Relaxed structures from a DFT study of atomic C adsorbed on Si-terminated MnP-type RhSi(011) (axes b < a < c)

They can include metastable forms and reference structures, such as a clean host or a free molecule. Learned potentials proposed many of the starting structures, and made any amorphous part.

A slab (1 C, 48 Rh and 48 Si atoms), relaxed in rev-vdW-DF2 with the first 48 atoms held:
97
Lattice="13.2151 0 0 -5.5688 11.9845 0 0 0 20" pbc="T T F"
Si 12.645 1.027 6
Si 5.431 1.414 6
Si 7.949 4.023 6
Si 0.735 4.41 6
Si 3.253 7.019 6
Si 9.255 7.406 6
Si -1.443 10.016 6
Si 4.559 10.403 6
Rh 10.353 0.718 6.726
Rh 1.421 2.201 6.726
Rh 5.657 3.714 6.726
Rh 9.94 5.197 6.726
Rh 0.961 6.71 6.726
Rh 5.244 8.194 6.726
Rh -3.735 9.707 6.726
Rh 0.548 11.19 6.726
Rh 3.475 0.243 6.992
Rh 7.711 1.756 6.992
Rh -1.221 3.239 6.992
Rh 3.015 4.752 6.992
Rh 7.298 6.235 6.992
Rh -1.681 7.748 6.992
Rh 2.602 9.231 6.992
Rh 6.838 10.744 6.992
Si 3.701 2.543 7.718
Si 9.702 2.93 7.718
Si -0.995 5.539 7.718
Si 5.006 5.926 7.718
Si 7.524 8.535 7.718
Si 0.31 8.922 7.718
Si 2.828 11.531 7.718
Si -4.386 11.918 7.718
Si 0.161 2.173 8.795
Si 6.162 2.559 8.795
Si 8.68 5.169 8.795
Si 1.466 5.556 8.795
Si 3.984 8.165 8.795
Si -3.23 8.552 8.795
Si -0.712 11.161 8.795
Si 5.289 11.548 8.795
Rh 6.848 0.35 9.521
Rh 11.084 1.863 9.521
Rh 2.152 3.346 9.521
Rh 6.388 4.859 9.521
Rh -2.544 6.343 9.521
Rh 1.692 7.856 9.521
Rh 5.975 9.339 9.521
Rh -3.004 10.852 9.521
Rh 4.225 1.394 9.736
Rh -0.471 4.379 9.728
Rh 3.745 5.921 9.728
Rh 8.049 7.385 9.737
Rh -0.953 8.927 9.702
Rh 7.568 11.911 9.729
Rh 8.458 2.933 9.755
Rh 3.34 10.377 9.758
Si -0.259 6.716 10.373
Si 9.125 0.708 10.49
Si 1.935 1.071 10.484
Si 4.433 3.707 10.472
Si 10.457 4.079 10.533
Si 5.75 7.076 10.483
Si 8.246 9.699 10.464
Si 1.065 10.049 10.511
Si 0.907 3.401 11.644
Si -2.37 9.786 11.623
Si 5.627 0.462 11.671
Si 11.705 0.8 11.669
Si 7.04 3.804 11.68
Si 9.468 6.415 11.688
Si 2.266 6.81 11.694
Si 4.707 9.446 11.682
Rh -1.672 7.556 12.103
Rh 2.996 4.574 12.227
Rh 6.834 10.56 12.248
Rh 3.326 0.163 12.271
Rh 7.725 1.595 12.285
Rh -1.395 3.156 12.299
Rh 0.286 5.589 12.329
Rh 7.144 6.167 12.269
Rh 2.413 9.115 12.358
Rh 0.724 1.148 12.512
Rh 5.019 2.645 12.491
Rh 4.528 7.156 12.5
Rh 8.846 8.617 12.465
Rh -0.162 10.133 12.5
Rh 4.137 11.626 12.51
Rh 9.263 4.203 12.591
Si 2.722 2.34 13.04
Si 5.234 4.947 13.02
Si 6.535 8.338 13.032
Si -4.142 10.917 13.027
Si 9.95 1.939 13.085
Si 1.83 11.331 13.062
Si -1.93 5.333 13.32
Si 0.458 7.9 13.323
C -0.792 6.659 13.886

A slab (1 C, 48 Rh and 48 Si atoms), relaxed in rev-vdW-DF2 with the first 48 atoms held:
97
Lattice="13.2151 0 0 -5.5688 11.9845 0 0 0 20" pbc="T T F"
Si 12.645 1.027 6
Si 5.431 1.414 6
Si 7.949 4.023 6
Si 0.735 4.41 6
Si 3.253 7.019 6
Si 9.255 7.406 6
Si -1.443 10.016 6
Si 4.559 10.403 6
Rh 10.353 0.718 6.726
Rh 1.421 2.201 6.726
Rh 5.657 3.714 6.726
Rh 9.94 5.197 6.726
Rh 0.961 6.71 6.726
Rh 5.244 8.194 6.726
Rh -3.735 9.707 6.726
Rh 0.548 11.19 6.726
Rh 3.475 0.243 6.992
Rh 7.711 1.756 6.992
Rh -1.221 3.239 6.992
Rh 3.015 4.752 6.992
Rh 7.298 6.235 6.992
Rh -1.681 7.748 6.992
Rh 2.602 9.231 6.992
Rh 6.838 10.744 6.992
Si 3.701 2.543 7.718
Si 9.702 2.93 7.718
Si -0.995 5.539 7.718
Si 5.006 5.926 7.718
Si 7.524 8.535 7.718
Si 0.31 8.922 7.718
Si 2.828 11.531 7.718
Si -4.386 11.918 7.718
Si 0.161 2.173 8.795
Si 6.162 2.559 8.795
Si 8.68 5.169 8.795
Si 1.466 5.556 8.795
Si 3.984 8.165 8.795
Si -3.23 8.552 8.795
Si -0.712 11.161 8.795
Si 5.289 11.548 8.795
Rh 6.848 0.35 9.521
Rh 11.084 1.863 9.521
Rh 2.152 3.346 9.521
Rh 6.388 4.859 9.521
Rh -2.544 6.343 9.521
Rh 1.692 7.856 9.521
Rh 5.975 9.339 9.521
Rh -3.004 10.852 9.521
Rh 4.224 1.401 9.748
Rh 8.452 2.934 9.736
Rh -0.474 4.397 9.744
Rh 3.75 5.925 9.739
Rh 8.045 7.386 9.732
Rh -0.959 8.899 9.694
Rh 3.352 10.387 9.734
Rh 7.582 11.902 9.748
Si 9.139 0.71 10.479
Si 1.931 1.091 10.507
Si 4.425 3.715 10.485
Si 10.484 4.064 10.526
Si -0.273 6.709 10.511
Si 5.757 7.074 10.506
Si 8.294 9.66 10.548
Si 1.046 10.069 10.499
Si 9.409 6.371 11.549
Si 6.994 3.811 11.648
Si -2.327 9.916 11.619
Si 5.636 0.5 11.681
Si 11.75 0.837 11.668
Si 0.893 3.525 11.69
Si 2.295 6.815 11.673
Si 4.782 9.47 11.662
Rh 3.34 0.226 12.33
Rh 7.739 1.596 12.257
Rh 3.01 4.624 12.264
Rh 7.145 6.193 12.314
Rh -1.598 7.813 12.281
Rh 2.471 9.178 12.272
Rh 6.93 10.564 12.282
Rh -1.383 3.208 12.37
Rh 0.738 1.2 12.533
Rh 5.019 2.681 12.517
Rh 9.196 4.117 12.477
Rh 4.55 7.194 12.527
Rh 4.194 11.642 12.502
Rh 0.25 5.701 12.562
Rh -0.104 10.222 12.558
Rh 8.965 8.592 12.762
Si 1.89 11.368 13.036
Si 9.96 1.95 13.08
Si 2.709 2.409 13.059
Si 5.24 4.976 13.054
Si 0.588 7.992 13.141
Si 6.579 8.363 13.069
Si -4.1 10.97 13.107
Si -2.052 5.357 13.348
C -3.072 6.907 13.279

A slab (48 Rh and 48 Si atoms), relaxed in rev-vdW-DF2 with the first 48 atoms held:
96
Lattice="13.2151 0 0 -5.5688 11.9845 0 0 0 20" pbc="T T F"
Si 12.645 1.027 6
Si 5.431 1.414 6
Si 7.949 4.023 6
Si 0.735 4.41 6
Si 3.253 7.019 6
Si 9.255 7.406 6
Si -1.443 10.016 6
Si 4.559 10.403 6
Rh 10.353 0.718 6.726
Rh 1.421 2.201 6.726
Rh 5.657 3.714 6.726
Rh 9.94 5.197 6.726
Rh 0.961 6.71 6.726
Rh 5.244 8.194 6.726
Rh -3.735 9.707 6.726
Rh 0.548 11.19 6.726
Rh 3.475 0.243 6.992
Rh 7.711 1.756 6.992
Rh -1.221 3.239 6.992
Rh 3.015 4.752 6.992
Rh 7.298 6.235 6.992
Rh -1.681 7.748 6.992
Rh 2.602 9.231 6.992
Rh 6.838 10.744 6.992
Si 3.701 2.543 7.718
Si 9.702 2.93 7.718
Si -0.995 5.539 7.718
Si 5.006 5.926 7.718
Si 7.524 8.535 7.718
Si 0.31 8.922 7.718
Si 2.828 11.531 7.718
Si -4.386 11.918 7.718
Si 0.161 2.173 8.795
Si 6.162 2.559 8.795
Si 8.68 5.169 8.795
Si 1.466 5.556 8.795
Si 3.984 8.165 8.795
Si -3.23 8.552 8.795
Si -0.712 11.161 8.795
Si 5.289 11.548 8.795
Rh 6.848 0.35 9.521
Rh 11.084 1.863 9.521
Rh 2.152 3.346 9.521
Rh 6.388 4.859 9.521
Rh -2.544 6.343 9.521
Rh 1.692 7.856 9.521
Rh 5.975 9.339 9.521
Rh -3.004 10.852 9.521
Rh 4.223 1.396 9.731
Rh 8.442 2.919 9.731
Rh -0.473 4.391 9.731
Rh 3.745 5.916 9.732
Rh 8.046 7.388 9.731
Rh -0.95 8.912 9.732
Rh 3.351 10.384 9.731
Rh 7.569 11.909 9.732
Si 9.128 0.709 10.483
Si 1.929 1.087 10.484
Si 4.431 3.705 10.484
Si 10.448 4.083 10.485
Si -0.265 6.701 10.484
Si 5.752 7.078 10.484
Si 8.255 9.697 10.485
Si 1.057 10.075 10.484
Si 5.622 0.476 11.662
Si 11.713 0.805 11.662
Si 0.926 3.472 11.662
Si 7.017 3.803 11.662
Si 9.446 6.468 11.663
Si 2.321 6.798 11.662
Si 4.75 9.463 11.662
Si -2.375 9.793 11.663
Rh 3.321 0.179 12.263
Rh 7.718 1.591 12.263
Rh -1.375 3.176 12.264
Rh 3.022 4.586 12.265
Rh 7.145 6.172 12.265
Rh -1.674 7.583 12.267
Rh 2.449 9.168 12.262
Rh 6.845 10.579 12.266
Rh 0.724 1.181 12.507
Rh 5.025 2.653 12.508
Rh 9.243 4.176 12.509
Rh 0.329 5.649 12.508
Rh 4.547 7.172 12.508
Rh 8.847 8.645 12.508
Rh -0.149 10.169 12.507
Rh 4.151 11.641 12.506
Si 9.943 1.962 13.044
Si 2.721 2.355 13.043
Si 5.248 4.959 13.044
Si -1.974 5.351 13.044
Si 0.553 7.955 13.044
Si 6.544 8.348 13.046
Si -4.144 10.951 13.045
Si 1.848 11.344 13.044
